Relaxed structures: Pnma Co2Si(001) on R-3m RbSmO2(0001)

4 cells of Co2Si(001) on 6 of RbSmO2(0001), with [010] along [11-20]; the film is strained by −2.4% and −3.3% in the plane and +2.5% along its normal. The learned potential PET-MAD placed the film on the substrate, for up to three pairs of terminations. DFT then relaxed up to 6 Å on each side of the interface, with the rest of the substrate held and the rest of the film rigid, and the same atoms of each slab alone.

The interface (64 Co, 36 O, 18 Rb, 32 Si and 18 Sm atoms), relaxed in r2SCAN+rVV10:
168
Lattice="-1.786 3.0935 0 -16.0741 -9.2804 0 0 0 48" pbc="T T F"
Rb -14.418 -6.265 6.626
Rb -9.06 -3.172 6.626
Rb -3.702 -0.078 6.626
O -12.577 -7.261 8.436
O -7.219 -4.167 8.436
O -1.861 -1.074 8.436
O -16.032 -7.192 8.558
O -10.674 -4.099 8.558
O -5.316 -1.005 8.558
Sm -12.492 -5.149 9.51
Sm -7.134 -2.055 9.51
Sm -1.776 1.038 9.51
Sm -14.308 -8.259 9.645
Sm -8.949 -5.165 9.645
Sm -3.591 -2.072 9.645
O -14.267 -6.173 10.735
O -10.758 -6.21 10.682
O -8.909 -3.08 10.735
O -5.4 -3.116 10.682
O -3.551 0.014 10.735
O -0.042 -0.023 10.682
Rb -16.074 -7.218 12.768
Rb -12.502 -7.218 12.768
Rb -10.716 -4.125 12.768
Rb -7.144 -4.125 12.768
Rb -5.358 -1.031 12.768
Rb -1.786 -1.031 12.768
O -14.288 -8.249 14.84
O -12.502 -5.156 14.84
O -8.93 -5.156 14.84
O -7.144 -2.062 14.84
O -3.572 -2.062 14.84
O -1.786 1.031 14.84
Sm -14.288 -6.187 16.019
Sm -10.716 -6.187 16.019
Sm -8.93 -3.094 16.019
Sm -5.358 -3.094 16.019
Sm -3.572 0 16.019
Sm 0 0 16.019
O -16.074 -7.218 17.198
O -12.502 -7.218 17.198
O -10.716 -4.125 17.198
O -7.144 -4.125 17.198
O -5.358 -1.031 17.198
O -1.786 -1.031 17.198
Rb -14.288 -8.249 19.271
Rb -12.502 -5.156 19.271
Rb -8.93 -5.156 19.271
Rb -7.144 -2.062 19.271
Rb -3.572 -2.062 19.271
Rb -1.786 1.031 19.271
O -17.815 -6.169 21.345
O -14.323 -6.215 21.27
O -12.461 -3.078 21.334
O -8.962 -3.119 21.267
O -7.099 0.018 21.341
O -3.605 -0.026 21.271
Sm -14.282 -4.13 22.419
Sm -8.922 -1.036 22.421
Sm -3.563 2.059 22.423
Sm -16.084 -7.232 22.605
Sm -10.728 -4.14 22.59
Sm -5.369 -1.046 22.598
O -12.559 -5.197 23.545
O -7.204 -2.105 23.548
O -1.846 0.989 23.548
O -15.991 -5.118 23.674
O -10.641 -2.03 23.662
O -5.278 1.068 23.672
Rb -14.136 -6.125 25.544
Rb -8.817 -3.054 25.528
Rb -3.448 0.051 25.54
Co -16.05 -5.22 28.446
Co -12.023 -2.896 28.413
Co -8.003 -0.574 28.429
Co -3.991 1.743 28.465
Si -14.082 -4.082 28.612
Si -10.061 -1.761 28.626
Si -6.039 0.56 28.59
Si -2.026 2.876 28.576
Co -16.202 -7.37 29.431
Co -12.182 -5.049 29.434
Co -8.159 -2.726 29.445
Co -4.143 -0.408 29.444
Co -14.165 -6.194 29.736
Co -10.146 -3.874 29.729
Co -6.123 -1.552 29.729
Co -2.104 0.769 29.734
Si -16.006 -5.195 30.679
Si -11.993 -2.878 30.658
Si -7.971 -0.556 30.669
Si -3.947 1.767 30.691
Co -13.955 -4.011 30.968
Co -9.939 -1.693 30.971
Co -5.918 0.629 30.964
Co -1.897 2.95 30.961
Co -15.713 -7.088 31.856
Co -11.692 -4.767 31.854
Co -7.676 -2.448 31.859
Co -3.66 -0.13 31.862
Si -13.631 -5.886 32.148
Si -9.614 -3.568 32.148
Si -5.597 -1.248 32.144
Si -1.576 1.073 32.143
Co -15.462 -4.882 32.984
Co -11.446 -2.563 32.982
Co -7.427 -0.242 32.983
Co -3.406 2.079 32.986
Co -17.476 -6.044 33.389
Co -13.457 -3.724 33.39
Co -9.44 -1.404 33.392
Co -5.421 0.916 33.391
Si -15.623 -7.037 34.201
Si -11.604 -4.717 34.201
Si -7.586 -2.397 34.201
Si -3.567 -0.077 34.201
Co -13.69 -5.919 34.516
Co -9.671 -3.599 34.516
Co -5.653 -1.279 34.516
Co -1.634 1.042 34.516
Co -15.974 -5.18 35.425
Co -11.955 -2.86 35.425
Co -7.937 -0.54 35.425
Co -3.918 1.78 35.425
Si -14.042 -4.064 35.742
Si -10.024 -1.744 35.742
Si -6.005 0.577 35.742
Si -1.987 2.897 35.742
Co -16.223 -7.384 36.535
Co -12.205 -5.064 36.535
Co -8.186 -2.744 36.535
Co -4.168 -0.424 36.535
Co -14.215 -6.225 36.934
Co -10.196 -3.905 36.934
Co -6.178 -1.585 36.934
Co -2.159 0.735 36.934
Si -16.036 -5.214 37.762
Si -12.017 -2.894 37.762
Si -7.999 -0.574 37.762
Si -3.98 1.747 37.762
Co -13.955 -4.012 38.075
Co -9.937 -1.692 38.075
Co -5.918 0.628 38.075
Co -1.9 2.948 38.075
Co -15.703 -7.083 38.934
Co -11.684 -4.763 38.934
Co -7.666 -2.443 38.934
Co -3.647 -0.123 38.934
Si -13.655 -5.901 39.223
Si -9.636 -3.581 39.223
Si -5.618 -1.261 39.223
Si -1.599 1.059 39.223
Co -15.481 -4.893 40.14
Co -11.462 -2.572 40.14
Co -7.444 -0.252 40.14
Co -3.425 2.068 40.14
Co -17.472 -6.042 40.47
Co -13.454 -3.722 40.47
Co -9.435 -1.402 40.47
Co -5.417 0.918 40.47
Si -15.547 -6.991 41.294
Si -11.528 -4.671 41.294
Si -7.51 -2.351 41.294
Si -3.491 -0.031 41.294
Co -13.582 -5.859 41.454
Co -9.564 -3.539 41.454
Co -5.545 -1.219 41.454
Co -1.527 1.101 41.454

The strained slab of Pnma Co2Si(001) alone (64 Co and 32 Si atoms), relaxed in r2SCAN+rVV10:
96
Lattice="-1.786 3.0935 0 -16.0741 -9.2804 0 0 0 26.88" pbc="T T F"
Co -16.023 -5.213 6.897
Co -12.005 -2.893 6.897
Co -7.986 -0.573 6.897
Co -3.968 1.748 6.897
Si -14.058 -4.078 7.061
Si -10.039 -1.758 7.061
Si -6.021 0.563 7.061
Si -2.002 2.883 7.061
Co -16.185 -7.368 7.912
Co -12.166 -5.048 7.912
Co -8.148 -2.728 7.912
Co -4.129 -0.408 7.912
Co -14.146 -6.191 8.2
Co -10.128 -3.871 8.2
Co -6.109 -1.551 8.2
Co -2.091 0.769 8.2
Si -15.996 -5.197 9.134
Si -11.977 -2.877 9.134
Si -7.959 -0.556 9.134
Si -3.94 1.764 9.134
Co -13.942 -4.011 9.436
Co -9.924 -1.691 9.436
Co -5.905 0.629 9.436
Co -1.887 2.949 9.436
Co -15.699 -7.088 10.327
Co -11.681 -4.768 10.327
Co -7.662 -2.447 10.327
Co -3.643 -0.127 10.327
Si -13.618 -5.886 10.616
Si -9.6 -3.566 10.616
Si -5.581 -1.246 10.616
Si -1.562 1.074 10.616
Co -15.45 -4.882 11.452
Co -11.431 -2.562 11.452
Co -7.413 -0.241 11.452
Co -3.394 2.079 11.452
Co -17.462 -6.043 11.86
Co -13.444 -3.723 11.86
Co -9.425 -1.403 11.86
Co -5.407 0.917 11.86
Si -15.608 -7.036 12.671
Si -11.589 -4.716 12.671
Si -7.571 -2.396 12.671
Si -3.552 -0.076 12.671
Co -13.675 -5.917 12.985
Co -9.656 -3.597 12.985
Co -5.638 -1.277 12.985
Co -1.619 1.043 12.985
Co -15.959 -5.179 13.895
Co -11.94 -2.859 13.895
Co -7.922 -0.539 13.895
Co -3.903 1.781 13.895
Si -14.027 -4.062 14.211
Si -10.009 -1.742 14.211
Si -5.99 0.578 14.211
Si -1.972 2.898 14.211
Co -16.208 -7.383 15.005
Co -12.19 -5.063 15.005
Co -8.171 -2.743 15.005
Co -4.153 -0.422 15.005
Co -14.2 -6.224 15.403
Co -10.181 -3.904 15.403
Co -6.163 -1.584 15.403
Co -2.144 0.736 15.403
Si -16.021 -5.212 16.232
Si -12.002 -2.892 16.232
Si -7.984 -0.572 16.232
Si -3.965 1.748 16.232
Co -13.94 -4.011 16.544
Co -9.921 -1.691 16.544
Co -5.903 0.63 16.544
Co -1.885 2.95 16.544
Co -15.688 -7.082 17.403
Co -11.669 -4.761 17.403
Co -7.651 -2.441 17.403
Co -3.632 -0.121 17.403
Si -13.64 -5.9 17.692
Si -9.621 -3.58 17.692
Si -5.603 -1.26 17.692
Si -1.584 1.06 17.692
Co -15.466 -4.891 18.609
Co -11.447 -2.571 18.609
Co -7.429 -0.251 18.609
Co -3.41 2.069 18.609
Co -17.457 -6.04 18.939
Co -13.439 -3.72 18.939
Co -9.42 -1.4 18.939
Co -5.402 0.92 18.939
Si -15.532 -6.989 19.763
Si -11.513 -4.669 19.763
Si -7.495 -2.349 19.763
Si -3.476 -0.029 19.763
Co -13.567 -5.858 19.923
Co -9.549 -3.538 19.923
Co -5.53 -1.218 19.923
Co -1.512 1.102 19.923
